Relaxed structures: CaAuAl4Ge2

One point defect at a time was put into CaAuAl4Ge2: Ge vacancy; Ge-on-Au antisite; C interstitial. The perfect cell has 32 atoms. Its lattice was held, and the atoms relaxed.

A neutral Ge vacancy in CaAuAl4Ge2 (R-3m), 32-atom cell, relaxed in r2SCAN:
{"group": "R3m", "cell": {"a": 8.373, "c": 32.071}, "sites": [["Al", "3a", 0, 0, 0.2026], ["Al", "3a", 0, 0, 0.4182], ["Al", "3a", 0, 0, 0.5805], ["Al", "3a", 0, 0, 0.8086], ["Al", "9b", 0.0001, 0.5, 0.1936], ["Al", "9b", 0.0002, 0.5001, 0.5807], ["Al", "9b", 0.0018, 0.5009, 0.8051], ["Al", "9b", 0.1689, 0.3379, 0.7516], ["Au", "3a", 0, 0, 0.4993], ["Au", "9b", 0.1688, 0.3376, 0.8334], ["Ca", "3a", 0, 0, 0.9989], ["Ca", "9b", 0.1713, 0.3426, 0.3337], ["Ge", "3a", 0, 0, 0.7276], ["Ge", "9b", 0.0014, 0.5007, 0.2745], ["Ge", "9b", 0.1673, 0.3347, 0.0567]]}

A neutral Ge vacancy in CaAuAl4Ge2 (R-3m), 32-atom cell, relaxed in PBEsol:
{"group": "R3m", "cell": {"a": 8.353, "c": 31.81}, "sites": [["Al", "3a", 0, 0, 0.0824], ["Al", "3a", 0, 0, 0.2982], ["Al", "3a", 0, 0, 0.6919], ["Al", "3a", 0, 0, 0.9184], ["Al", "9b", 0.0011, 0.5006, 0.3058], ["Al", "9b", 0.0041, 0.5021, 0.0824], ["Al", "9b", 0.0058, 0.5029, 0.9181], ["Al", "9b", 0.1674, 0.3348, 0.0284], ["Au", "3a", 0, 0, 0.0005], ["Au", "9b", 0.0042, 0.5021, 0.9998], ["Ca", "3a", 0, 0, 0.5011], ["Ca", "9b", 0.0075, 0.5037, 0.5001], ["Ge", "3a", 0, 0, 0.7738], ["Ge", "9b", 0.0014, 0.5007, 0.7777], ["Ge", "9b", 0.167, 0.334, 0.5578]]}

A neutral Ge vacancy in CaAuAl4Ge2 (R-3m), 32-atom cell, relaxed in r2SCAN+SOC:
{"group": "R3m", "cell": {"a": 8.365, "c": 32.039}, "sites": [["Al", "3a", 0, 0, 0.0804], ["Al", "3a", 0, 0, 0.3087], ["Al", "3a", 0, 0, 0.7016], ["Al", "3a", 0, 0, 0.9182], ["Al", "9b", 0.0002, 0.5001, 0.6934], ["Al", "9b", 0.0003, 0.5001, 0.0805], ["Al", "9b", 0.0018, 0.5009, 0.3053], ["Al", "9b", 0.1688, 0.3376, 0.2517], ["Au", "3a", 0, 0, 0.9992], ["Au", "9b", 0.1686, 0.3372, 0.3335], ["Ca", "3a", 0, 0, 0.499], ["Ca", "9b", 0.1714, 0.3427, 0.8338], ["Ge", "3a", 0, 0, 0.2276], ["Ge", "9b", 0.0017, 0.5008, 0.7744], ["Ge", "9b", 0.1673, 0.3346, 0.5569]]}

A neutral Ge-on-Au antisite in CaAuAl4Ge2 (R-3m), 32-atom cell, relaxed in r2SCAN:
{"group": "R-3m", "cell": {"a": 8.373, "c": 32.071}, "sites": [["Al", "6c", 0, 0, 0.1949], ["Al", "6c", 0, 0, 0.4152], ["Al", "18h", 0.0037, 0.5019, 0.4183], ["Al", "18h", 0.0121, 0.5061, 0.8059], ["Au", "9d", 0, 0.5, 0.5], ["Ca", "3a", 0, 0, 0], ["Ca", "9e", 0, 0.5, 0], ["Ge", "3b", 0, 0, 0.5], ["Ge", "6c", 0, 0, 0.2761], ["Ge", "18h", 0.0001, 0.5, 0.2745]]}

A neutral Ge-on-Au antisite in CaAuAl4Ge2 (R-3m), 32-atom cell, relaxed in PBEsol:
{"group": "R-3m", "cell": {"a": 8.353, "c": 31.81}, "sites": [["Al", "6c", 0, 0, 0.1952], ["Al", "6c", 0, 0, 0.4143], ["Al", "18h", 0.0033, 0.5017, 0.4174], ["Al", "18h", 0.0105, 0.5052, 0.8055], ["Au", "9d", 0, 0.5, 0.5], ["Ca", "3a", 0, 0, 0], ["Ca", "9e", 0, 0.5, 0], ["Ge", "3b", 0, 0, 0.5], ["Ge", "6c", 0, 0, 0.2772], ["Ge", "18h", 0.0002, 0.5001, 0.7243]]}

A neutral Ge-on-Au antisite in CaAuAl4Ge2 (R-3m), 32-atom cell, relaxed in r2SCAN+SOC:
{"group": "R-3m", "cell": {"a": 8.365, "c": 32.039}, "sites": [["Al", "6c", 0, 0, 0.1947], ["Al", "6c", 0, 0, 0.4152], ["Al", "18h", 0.0038, 0.5019, 0.4184], ["Al", "18h", 0.0124, 0.5062, 0.806], ["Au", "9d", 0, 0.5, 0.5], ["Ca", "3a", 0, 0, 0], ["Ca", "9e", 0, 0.5, 0], ["Ge", "3b", 0, 0, 0.5], ["Ge", "6c", 0, 0, 0.2761], ["Ge", "18h", 0.0001, 0.5, 0.7255]]}

A neutral C interstitial in CaAuAl4Ge2 (R-3m), 32-atom cell, relaxed in r2SCAN:
33
Lattice="4.1863 7.2509 0 4.1863 -7.2509 0 0 -4.834 -10.6902" pbc="T T T"
Ca 2.124 -8.464 -10.643
Ca 4.064 -4.75 -10.469
Ge 1.668 -3.367 -9.219
Ge 4.275 -7.279 -8.814
Ge 6.359 -3.669 -8.814
Ge 4.286 -0.045 -8.757
C 2.972 -4.12 -8.047
Al 4.07 -9.588 -7.888
Al 6.373 -6.083 -7.924
Al 2.319 -6.007 -7.879
Al 4.28 -2.611 -7.879
Al 4.265 -7.265 -6.187
Al 2.221 -3.686 -6.222
Al 6.342 -3.668 -6.187
Al 4.253 -0.025 -6.196
Au 2.149 -6.083 -5.28
Au 0.099 -2.461 -5.342
Au 4.261 -2.426 -5.28
Au 2.158 1.184 -5.301
Al 6.367 -1.246 -4.468
Al 4.246 -4.855 -4.403
Al 2.158 -1.229 -4.421
Al 4.247 2.39 -4.421
Al 4.167 -2.426 -2.682
Al 2.124 1.204 -2.676
Al 6.289 1.25 -2.682
Al 4.217 4.829 -2.712
Ge 6.242 -1.174 -1.923
Ge 4.209 -4.834 -1.828
Ge 2.107 -1.204 -1.815
Ge 4.2 2.422 -1.815
Ca 6.326 -3.441 -0.122
Ca 8.248 -0.113 -0.122

A neutral C interstitial in CaAuAl4Ge2 (R-3m), 32-atom cell, relaxed in PBEsol:
33
Lattice="4.1766 7.2341 0 4.1766 -7.2341 0 0 -4.8228 -10.6034" pbc="T T T"
Ca 2.121 -8.446 -10.55
Ca 4.072 -4.749 -10.378
Ge 1.682 -3.369 -9.183
Ge 4.268 -7.274 -8.777
Ge 6.356 -3.657 -8.777
Ge 4.275 -0.044 -8.718
C 3.01 -4.136 -8.016
Al 6.351 -6.065 -7.875
Al 2.299 -6.002 -7.851
Al 4.27 -2.587 -7.851
Al 4.077 -9.575 -7.833
Al 2.21 -3.674 -6.211
Al 4.235 -0.021 -6.153
Al 4.248 -7.244 -6.146
Al 6.321 -3.655 -6.146
Au 0.099 -2.456 -5.291
Au 2.146 1.186 -5.251
Au 2.137 -6.062 -5.243
Au 4.241 -2.418 -5.243
Al 4.228 -4.839 -4.357
Al 2.149 -1.223 -4.37
Al 6.348 -1.24 -4.431
Al 4.233 2.387 -4.37
Al 4.202 4.821 -2.661
Al 4.149 -2.427 -2.642
Al 2.119 1.201 -2.627
Al 6.276 1.257 -2.642
Ge 6.214 -1.163 -1.882
Ge 4.204 -4.826 -1.761
Ge 2.101 -1.2 -1.753
Ge 4.19 2.417 -1.753
Ca 6.319 -3.424 -0.116
Ca 8.224 -0.124 -0.116

A neutral C interstitial in CaAuAl4Ge2 (R-3m), 32-atom cell, relaxed in r2SCAN+SOC:
33
Lattice="4.1827 7.2446 0 4.1827 -7.2446 0 0 -4.8297 -10.6798" pbc="T T T"
Ca 2.122 -8.457 -10.636
Ca 4.061 -4.747 -10.462
Ge 1.663 -3.362 -9.212
Ge 4.273 -7.27 -8.801
Ge 6.353 -3.668 -8.801
Ge 4.282 -0.044 -8.746
C 2.961 -4.111 -8.037
Al 4.062 -9.577 -7.874
Al 6.369 -6.079 -7.91
Al 2.316 -6.003 -7.864
Al 4.277 -2.607 -7.864
Al 4.263 -7.258 -6.173
Al 2.219 -3.683 -6.205
Al 6.337 -3.665 -6.173
Al 4.25 -0.026 -6.183
Au 2.149 -6.078 -5.275
Au 0.099 -2.459 -5.337
Au 4.258 -2.424 -5.275
Au 2.158 1.182 -5.295
Al 6.36 -1.244 -4.469
Al 4.244 -4.852 -4.405
Al 2.157 -1.229 -4.423
Al 4.246 2.388 -4.423
Al 4.164 -2.424 -2.686
Al 2.122 1.203 -2.679
Al 6.284 1.247 -2.686
Al 4.214 4.824 -2.714
Ge 6.238 -1.174 -1.924
Ge 4.206 -4.83 -1.83
Ge 2.106 -1.203 -1.817
Ge 4.197 2.419 -1.817
Ca 6.319 -3.437 -0.127
Ca 8.239 -0.112 -0.127
